Relaxed structures from a DFT study of Fe on Al's site at the threading edge (a-type) dislocation in AlN (P63mc)

They can include metastable forms and reference structures, such as a clean host or a free molecule. Learned potentials proposed many of the starting structures, and made any amorphous part.

The defect in the dipole's cell (Al339FeN340, net moment 5 μB), relaxed in r2SCAN:
680
Lattice="26.4386 0 -0.0002 1.6211 26.9622 -0.0001 0 0 9.9566" pbc="T T T"
Al 20.938 19.044 0
Al 23.448 19.022 0.004
Al 20.381 21.89 0.012
Al 23.944 21.865 0.008
N 8.98 9.059 1.822
N 22.189 16.232 1.841
N 18.921 0.208 1.899
N 22.188 0.181 1.898
N 15.626 0.344 1.9
N 25.48 0.265 1.898
N 2.366 0.423 1.897
N 12.302 0.539 1.9
N 5.696 0.588 1.899
N 8.999 0.649 1.901
N 20.569 2.834 1.895
N 23.808 2.847 1.895
N 0.64 2.942 1.896
N 17.325 2.905 1.897
N 3.958 3.103 1.898
N 14.036 3.06 1.899
N 7.324 3.301 1.901
N 10.682 3.278 1.902
N 19.007 5.523 1.893
N 22.189 5.489 1.891
N 25.38 5.533 1.892
N 15.804 5.635 1.898
N 2.167 5.655 1.897
N 12.529 5.84 1.906
N 5.463 5.87 1.905
N 8.974 6.245 1.931
N 20.658 8.191 1.883
N 23.725 8.192 1.883
N 17.613 8.285 1.884
N 26.777 8.29 1.883
N 3.333 8.477 1.88
N 14.624 8.463 1.881
N 11.75 8.735 1.859
N 6.204 8.763 1.856
N 22.191 10.886 1.874
N 19.209 10.955 1.875
N 25.175 10.953 1.875
N 1.68 11.143 1.877
N 16.269 11.141 1.878
N 4.583 11.387 1.872
N 13.367 11.373 1.873
N 7.482 11.626 1.858
N 10.476 11.619 1.859
N 20.716 13.608 1.865
N 23.664 13.603 1.864
N 17.806 13.817 1.875
N 26.577 13.808 1.874
N 3.048 14.044 1.876
N 14.897 14.043 1.877
N 5.98 14.245 1.872
N 11.972 14.242 1.872
N 8.978 14.314 1.869
N 19.332 16.473 1.867
N 25.048 16.454 1.866
N 1.507 16.707 1.877
N 16.434 16.718 1.878
N 4.456 16.893 1.877
N 13.489 16.897 1.877
N 7.461 16.987 1.878
N 10.49 16.989 1.878
N 20.905 19.132 1.855
N 23.478 19.117 1.855
N 18.076 19.375 1.876
N 26.296 19.353 1.875
N 2.831 19.524 1.881
N 15.105 19.543 1.882
N 5.886 19.634 1.883
N 12.06 19.645 1.884
N 8.975 19.679 1.947
N 23.932 21.835 1.906
N 20.4 21.856 1.905
N 27.316 22.049 1.898
N 17.035 22.088 1.898
N 4.151 22.211 1.892
N 13.784 22.246 1.893
N 7.373 22.308 1.892
N 10.577 22.322 1.892
N 22.169 24.473 1.903
N 25.494 24.542 1.902
N 18.847 24.588 1.902
N 2.396 24.718 1.897
N 15.519 24.79 1.898
N 5.702 24.876 1.896
N 12.237 24.93 1.897
N 8.977 24.957 1.895
Al 22.185 20.661 2.373
Al 18.935 2.015 2.474
Al 22.189 1.987 2.474
Al 15.655 2.149 2.475
Al 25.459 2.065 2.475
Al 2.328 2.218 2.476
Al 12.33 2.348 2.476
Al 5.668 2.393 2.475
Al 8.999 2.466 2.476
Al 20.59 4.632 2.477
Al 23.793 4.644 2.477
Al 0.579 4.736 2.478
Al 17.382 4.703 2.478
Al 3.854 4.893 2.48
Al 14.132 4.856 2.48
Al 7.224 5.099 2.496
Al 10.794 5.069 2.504
Al 19.105 7.319 2.48
Al 22.191 7.284 2.479
Al 25.283 7.328 2.48
Al 1.908 7.447 2.482
Al 16.05 7.43 2.483
Al 4.901 7.636 2.484
Al 13.061 7.613 2.485
Al 7.717 7.939 2.492
Al 10.228 7.917 2.491
Al 20.681 9.98 2.478
Al 23.702 9.982 2.478
Al 17.684 10.08 2.479
Al 26.703 10.084 2.479
Al 3.214 10.276 2.478
Al 14.739 10.264 2.478
Al 6.113 10.537 2.474
Al 11.839 10.516 2.474
Al 8.977 10.759 2.472
Al 19.208 12.737 2.476
Al 22.189 12.662 2.475
Al 25.173 12.734 2.476
Al 1.663 12.939 2.476
Al 16.284 12.94 2.476
Al 4.574 13.174 2.476
Al 13.375 13.165 2.476
Al 7.494 13.377 2.477
Al 10.459 13.372 2.477
Al 20.702 15.371 2.472
Al 23.673 15.364 2.472
Al 17.812 15.61 2.474
Al 26.569 15.598 2.474
Al 3.037 15.838 2.476
Al 14.908 15.839 2.476
Al 5.981 16.02 2.477
Al 11.967 16.018 2.477
Al 8.976 16.085 2.477
Al 22.187 17.961 2.453
Al 24.957 18.236 2.467
Al 19.42 18.26 2.467
Al 1.398 18.5 2.476
Al 16.537 18.514 2.476
Al 4.387 18.677 2.475
Al 13.555 18.684 2.476
Al 7.432 18.765 2.485
Al 10.518 18.767 2.485
Al 18.629 21.113 2.451
Al 25.717 21.084 2.45
Al 2.57 21.296 2.467
Al 15.356 21.318 2.468
Al 5.789 21.418 2.471
Al 12.157 21.431 2.472
Al 8.977 21.476 2.482
Al 23.843 23.636 2.464
Al 20.489 23.656 2.464
Al 27.208 23.833 2.47
Al 17.135 23.878 2.47
Al 4.085 23.997 2.472
Al 13.845 24.038 2.473
Al 7.355 24.099 2.473
Al 10.599 24.115 2.473
Al 22.171 26.293 2.471
Al 18.872 26.399 2.472
Al 25.468 26.35 2.472
Al 2.357 26.511 2.474
Al 15.55 26.592 2.473
Al 5.681 26.672 2.474
Al 12.252 26.733 2.474
Al 8.978 26.759 2.473
N 7.686 7.846 4.343
N 10.26 7.828 4.345
N 8.977 10.729 4.33
N 20.69 15.341 4.348
N 23.683 15.335 4.347
N 22.186 17.902 4.311
N 19.416 18.225 4.347
N 24.961 18.199 4.345
N 18.933 2.034 4.386
N 22.19 2.007 4.385
N 25.461 2.089 4.384
N 2.33 2.247 4.386
N 15.651 2.172 4.388
N 5.672 2.421 4.391
N 12.323 2.374 4.392
N 8.998 2.49 4.392
N 20.592 4.644 4.38
N 17.386 4.716 4.383
N 23.792 4.658 4.38
N 0.575 4.753 4.382
N 3.848 4.914 4.386
N 14.135 4.873 4.388
N 7.234 5.128 4.394
N 10.77 5.105 4.395
N 19.11 7.316 4.372
N 22.192 7.284 4.372
N 25.278 7.328 4.371
N 1.893 7.439 4.37
N 16.064 7.42 4.371
N 4.869 7.61 4.363
N 13.092 7.586 4.365
N 20.678 9.97 4.366
N 23.704 9.972 4.366
N 17.678 10.063 4.367
N 26.709 10.069 4.366
N 14.733 10.242 4.367
N 3.219 10.255 4.366
N 6.117 10.508 4.355
N 11.835 10.487 4.357
N 22.188 12.646 4.359
N 19.195 12.716 4.361
N 25.185 12.714 4.36
N 1.678 12.918 4.365
N 16.27 12.917 4.366
N 13.361 13.142 4.364
N 4.588 13.153 4.363
N 7.501 13.358 4.353
N 10.451 13.352 4.354
N 17.8 15.586 4.362
N 26.581 15.574 4.361
N 3.046 15.819 4.367
N 14.898 15.819 4.367
N 5.989 16.007 4.363
N 11.959 16.004 4.364
N 8.975 16.074 4.361
N 1.392 18.484 4.369
N 16.543 18.497 4.37
N 4.385 18.672 4.371
N 13.556 18.676 4.371
N 7.436 18.766 4.379
N 10.514 18.767 4.379
N 22.18 20.718 4.421
N 18.64 21.12 4.394
N 25.702 21.092 4.395
N 2.559 21.307 4.387
N 15.366 21.326 4.387
N 5.784 21.43 4.38
N 12.162 21.44 4.38
N 8.977 21.481 4.388
N 20.487 23.683 4.39
N 23.843 23.661 4.391
N 17.134 23.902 4.388
N 27.208 23.86 4.387
N 4.086 24.022 4.385
N 7.357 24.12 4.383
N 10.599 24.132 4.383
N 13.844 24.058 4.386
N 22.17 26.314 4.39
N 18.868 26.423 4.389
N 25.47 26.376 4.388
N 2.36 26.541 4.386
N 15.544 26.619 4.389
N 5.685 26.701 4.387
N 8.979 26.783 4.387
N 12.249 26.756 4.388
Al 12.541 5.847 4.941
Al 5.448 5.879 4.939
Al 8.971 6.302 4.862
Al 8.979 9 4.942
Al 18.918 0.231 4.963
Al 22.189 0.205 4.963
Al 25.484 0.294 4.962
Al 15.621 0.37 4.962
Al 2.369 0.454 4.963
Al 5.698 0.614 4.961
Al 12.298 0.563 4.961
Al 8.997 0.67 4.96
Al 17.325 2.925 4.962
Al 20.57 2.852 4.963
Al 23.81 2.868 4.962
Al 0.641 2.967 4.961
Al 3.957 3.13 4.959
Al 14.035 3.083 4.96
Al 7.324 3.327 4.953
Al 10.68 3.305 4.954
Al 19.012 5.532 4.962
Al 22.19 5.5 4.962
Al 25.376 5.545 4.961
Al 15.814 5.644 4.958
Al 2.156 5.667 4.956
Al 20.659 8.188 4.965
Al 23.724 8.191 4.965
Al 17.616 8.277 4.966
Al 26.775 8.284 4.965
Al 14.631 8.446 4.966
Al 3.327 8.462 4.965
Al 6.208 8.726 4.956
Al 11.746 8.699 4.957
Al 19.201 10.94 4.967
Al 22.19 10.875 4.967
Al 25.182 10.939 4.966
Al 1.689 11.124 4.965
Al 16.26 11.121 4.966
Al 13.355 11.35 4.964
Al 4.595 11.364 4.963
Al 7.493 11.597 4.962
Al 10.464 11.589 4.962
Al 20.707 13.588 4.966
Al 23.671 13.583 4.966
Al 17.793 13.794 4.964
Al 26.59 13.786 4.964
Al 3.063 14.022 4.965
Al 14.883 14.02 4.965
Al 5.992 14.226 4.965
Al 11.959 14.222 4.965
Al 8.977 14.298 4.964
Al 22.188 16.202 4.961
Al 19.327 16.444 4.963
Al 25.052 16.424 4.963
Al 1.512 16.686 4.967
Al 16.428 16.696 4.967
Al 4.462 16.878 4.969
Al 13.483 16.881 4.969
Al 7.463 16.975 4.967
Al 10.487 16.976 4.967
Al 20.938 19.044 4.979
Al 23.448 19.021 4.982
Al 18.106 19.348 4.973
Al 26.263 19.326 4.974
Al 2.817 19.515 4.972
Al 15.119 19.531 4.971
Al 5.879 19.635 4.969
Al 12.067 19.644 4.969
Al 8.975 19.679 4.961
Al 20.38 21.89 4.991
Al 23.944 21.865 4.987
Al 17.038 22.106 4.969
Al 27.312 22.07 4.969
Al 4.147 22.228 4.967
Al 7.37 22.323 4.965
Al 10.581 22.335 4.965
Al 13.788 22.259 4.966
Al 22.169 24.497 4.965
Al 18.84 24.614 4.965
Al 25.498 24.57 4.965
Al 2.398 24.747 4.965
Al 15.515 24.813 4.964
Al 5.705 24.901 4.964
Al 12.235 24.949 4.963
Al 8.978 24.977 4.964
N 11.75 8.735 6.837
N 6.204 8.763 6.834
N 8.98 9.059 6.8
N 4.583 11.387 6.85
N 7.482 11.626 6.836
N 10.476 11.618 6.837
N 20.716 13.608 6.843
N 23.664 13.603 6.843
N 5.98 14.246 6.849
N 11.972 14.242 6.85
N 8.978 14.313 6.848
N 22.189 16.232 6.819
N 19.332 16.473 6.846
N 25.049 16.454 6.844
N 20.905 19.132 6.833
N 23.478 19.117 6.833
N 18.921 0.208 6.877
N 22.188 0.181 6.876
N 15.626 0.344 6.878
N 25.48 0.265 6.876
N 2.366 0.423 6.875
N 12.302 0.539 6.878
N 5.696 0.588 6.877
N 8.998 0.649 6.879
N 20.569 2.834 6.873
N 23.808 2.847 6.873
N 0.64 2.942 6.874
N 17.325 2.905 6.875
N 3.958 3.103 6.876
N 14.036 3.06 6.877
N 7.324 3.301 6.88
N 10.682 3.278 6.88
N 19.007 5.523 6.871
N 22.189 5.489 6.869
N 25.38 5.533 6.871
N 15.804 5.635 6.876
N 2.167 5.655 6.875
N 12.529 5.84 6.884
N 5.463 5.87 6.884
N 8.975 6.245 6.91
N 20.658 8.191 6.861
N 23.725 8.192 6.861
N 17.613 8.285 6.862
N 26.777 8.29 6.861
N 3.333 8.478 6.858
N 14.624 8.463 6.86
N 22.191 10.886 6.852
N 19.209 10.955 6.854
N 25.175 10.953 6.853
N 1.68 11.143 6.856
N 16.269 11.141 6.857
N 13.367 11.373 6.851
N 17.806 13.817 6.853
N 26.577 13.808 6.852
N 3.048 14.044 6.854
N 14.897 14.043 6.855
N 1.507 16.707 6.855
N 16.434 16.718 6.856
N 4.457 16.893 6.856
N 13.488 16.898 6.857
N 7.463 16.984 6.851
N 10.488 16.985 6.852
N 18.076 19.375 6.854
N 26.296 19.352 6.853
N 2.831 19.524 6.859
N 15.105 19.542 6.859
N 5.883 19.638 6.857
N 12.062 19.648 6.858
N 8.975 19.679 6.86
N 23.932 21.835 6.884
N 20.401 21.856 6.883
N 27.316 22.049 6.876
N 17.036 22.088 6.876
N 4.15 22.212 6.871
N 13.785 22.247 6.872
N 7.368 22.309 6.866
N 10.582 22.322 6.866
N 22.169 24.473 6.881
N 25.494 24.542 6.88
N 18.847 24.588 6.881
N 2.396 24.718 6.875
N 15.519 24.79 6.877
N 5.703 24.876 6.873
N 12.237 24.929 6.874
N 8.977 24.956 6.875
Al 22.187 17.961 7.431
Al 24.957 18.236 7.445
Al 19.419 18.26 7.445
Al 7.437 18.768 7.44
Al 10.512 18.77 7.44
Al 22.185 20.661 7.351
Al 18.629 21.113 7.429
Al 25.717 21.084 7.428
Al 2.569 21.296 7.445
Al 15.356 21.318 7.446
Al 5.787 21.419 7.449
Al 12.158 21.431 7.45
Al 8.977 21.472 7.437
Al 23.843 23.636 7.442
Al 20.489 23.656 7.442
Al 27.208 23.833 7.448
Al 17.135 23.878 7.448
Al 22.171 26.293 7.449
Al 18.935 2.015 7.453
Al 22.189 1.987 7.453
Al 15.655 2.149 7.453
Al 25.459 2.065 7.453
Al 2.328 2.218 7.454
Al 12.33 2.348 7.454
Al 5.668 2.393 7.454
Al 8.999 2.466 7.454
Al 20.59 4.632 7.455
Al 23.793 4.644 7.455
Al 0.579 4.736 7.456
Al 17.382 4.703 7.456
Al 3.854 4.893 7.458
Al 14.132 4.856 7.459
Al 7.224 5.099 7.474
Al 10.794 5.069 7.482
Al 19.105 7.319 7.458
Al 22.191 7.284 7.457
Al 25.283 7.328 7.458
Al 1.908 7.447 7.461
Al 16.05 7.43 7.461
Al 4.901 7.636 7.462
Al 13.061 7.613 7.463
Al 7.717 7.939 7.47
Al 10.228 7.917 7.469
Al 20.681 9.98 7.457
Al 23.702 9.982 7.456
Al 17.684 10.08 7.458
Al 26.703 10.084 7.457
Al 3.214 10.276 7.456
Al 14.739 10.264 7.456
Al 6.113 10.537 7.452
Al 11.839 10.516 7.452
Al 8.977 10.759 7.45
Al 19.208 12.737 7.455
Al 22.189 12.662 7.453
Al 25.173 12.734 7.455
Al 1.663 12.939 7.454
Al 16.284 12.94 7.454
Al 4.574 13.175 7.453
Al 13.374 13.165 7.454
Al 7.494 13.377 7.455
Al 10.459 13.371 7.455
Al 20.702 15.371 7.451
Al 23.673 15.364 7.451
Al 17.812 15.61 7.453
Al 26.57 15.598 7.453
Al 3.037 15.838 7.455
Al 14.907 15.84 7.455
Al 5.983 16.021 7.457
Al 11.966 16.019 7.457
Al 8.976 16.084 7.455
Al 1.398 18.5 7.454
Al 16.537 18.514 7.454
Al 4.389 18.679 7.455
Al 13.553 18.685 7.456
Al 4.085 23.998 7.45
Al 13.845 24.038 7.451
Al 7.355 24.098 7.452
Al 10.6 24.113 7.453
Al 18.872 26.399 7.45
Al 25.468 26.35 7.45
Al 2.357 26.511 7.452
Al 15.55 26.592 7.451
Al 5.681 26.672 7.451
Al 12.251 26.732 7.452
Al 8.978 26.758 7.452
N 25.278 7.328 9.35
N 1.893 7.439 9.348
N 16.065 7.419 9.349
N 4.868 7.61 9.341
N 13.092 7.586 9.344
N 7.686 7.846 9.322
N 10.26 7.828 9.323
N 20.678 9.97 9.344
N 23.704 9.972 9.344
N 17.678 10.063 9.345
N 26.709 10.069 9.345
N 14.734 10.242 9.346
N 3.219 10.255 9.344
N 6.116 10.507 9.333
N 11.835 10.486 9.335
N 8.977 10.728 9.308
N 22.188 12.646 9.337
N 19.195 12.716 9.339
N 25.185 12.714 9.339
N 1.677 12.917 9.343
N 16.27 12.917 9.344
N 13.362 13.141 9.342
N 4.586 13.151 9.341
N 10.451 13.35 9.332
N 7.501 13.356 9.332
N 20.69 15.341 9.326
N 23.683 15.335 9.325
N 17.8 15.586 9.34
N 26.581 15.574 9.339
N 3.045 15.819 9.345
N 14.899 15.819 9.346
N 5.985 16 9.343
N 11.963 15.997 9.343
N 8.975 16.072 9.342
N 22.186 17.902 9.289
N 19.417 18.225 9.325
N 24.96 18.199 9.323
N 1.389 18.484 9.347
N 16.546 18.497 9.348
N 7.388 18.736 9.328
N 10.561 18.738 9.328
N 8.978 21.546 9.335
N 18.934 2.034 9.364
N 22.19 2.007 9.363
N 25.461 2.089 9.363
N 2.329 2.248 9.364
N 15.652 2.173 9.366
N 5.672 2.422 9.369
N 12.324 2.375 9.37
N 8.999 2.49 9.37
N 20.592 4.644 9.359
N 17.386 4.716 9.361
N 23.792 4.658 9.358
N 0.575 4.753 9.36
N 3.848 4.915 9.365
N 14.135 4.874 9.366
N 7.234 5.128 9.372
N 10.77 5.105 9.373
N 19.11 7.316 9.35
N 22.192 7.285 9.35
N 4.377 18.672 9.351
N 13.565 18.677 9.352
N 22.18 20.718 9.399
N 18.641 21.12 9.373
N 25.701 21.092 9.373
N 2.558 21.308 9.365
N 15.367 21.327 9.365
N 5.783 21.431 9.36
N 12.163 21.441 9.36
N 20.488 23.683 9.369
N 23.843 23.661 9.369
N 17.134 23.902 9.366
N 27.207 23.86 9.365
N 4.085 24.024 9.363
N 7.351 24.128 9.363
N 10.605 24.14 9.363
N 13.846 24.059 9.364
N 22.17 26.314 9.368
N 18.868 26.423 9.367
N 25.47 26.376 9.366
N 2.359 26.542 9.365
N 15.545 26.619 9.367
N 5.683 26.704 9.365
N 8.979 26.784 9.365
N 12.25 26.759 9.366
Al 8.971 6.302 9.84
Al 18.918 0.232 9.941
Al 22.189 0.206 9.941
Al 25.483 0.294 9.941
Al 15.621 0.37 9.941
Al 2.368 0.455 9.941
Al 5.698 0.614 9.939
Al 12.299 0.565 9.94
Al 8.998 0.67 9.938
Al 17.325 2.925 9.94
Al 20.57 2.852 9.941
Al 23.809 2.868 9.94
Al 0.64 2.967 9.94
Al 3.957 3.13 9.937
Al 14.035 3.084 9.938
Al 7.324 3.327 9.931
Al 10.68 3.305 9.932
Al 19.012 5.532 9.94
Al 22.19 5.5 9.94
Al 25.376 5.545 9.939
Al 15.814 5.644 9.936
Al 2.156 5.667 9.934
Al 12.541 5.847 9.919
Al 5.448 5.879 9.917
Al 20.659 8.188 9.943
Al 23.724 8.191 9.943
Al 17.616 8.277 9.944
Al 26.774 8.284 9.943
Al 14.631 8.446 9.944
Al 3.327 8.462 9.943
Al 6.207 8.726 9.934
Al 11.746 8.699 9.935
Al 8.978 8.999 9.921
Al 19.201 10.94 9.945
Al 22.19 10.875 9.945
Al 25.182 10.939 9.945
Al 1.689 11.124 9.943
Al 16.26 11.121 9.944
Al 13.355 11.348 9.942
Al 4.595 11.363 9.942
Al 7.493 11.596 9.94
Al 10.464 11.588 9.94
Al 20.708 13.588 9.945
Al 23.671 13.583 9.945
Al 17.793 13.794 9.943
Al 26.59 13.786 9.943
Al 3.063 14.022 9.943
Al 14.883 14.02 9.943
Al 5.991 14.222 9.944
Al 11.96 14.218 9.944
Al 8.977 14.295 9.942
Al 22.188 16.202 9.94
Al 19.328 16.444 9.941
Al 25.052 16.425 9.942
Al 1.511 16.686 9.945
Al 16.429 16.696 9.945
Al 4.461 16.877 9.946
Al 13.484 16.881 9.946
Al 7.46 16.967 9.948
Al 10.49 16.968 9.948
Al 5.869 19.636 9.949
Al 12.075 19.645 9.949
Fe 8.974 19.685 9.943
Al 17.039 22.106 9.947
Al 27.311 22.07 9.947
Al 4.145 22.23 9.945
Al 7.364 22.332 9.945
Al 10.587 22.343 9.945
Al 13.79 22.26 9.944
Al 22.169 24.497 9.943
Al 18.841 24.614 9.943
Al 25.498 24.57 9.943
Al 2.397 24.747 9.943
Al 15.516 24.814 9.942
Al 5.702 24.905 9.943
Al 8.978 24.978 9.941
Al 12.238 24.953 9.942
Al 18.108 19.348 9.952
Al 26.262 19.326 9.952
Al 2.812 19.516 9.95
Al 15.124 19.532 9.95
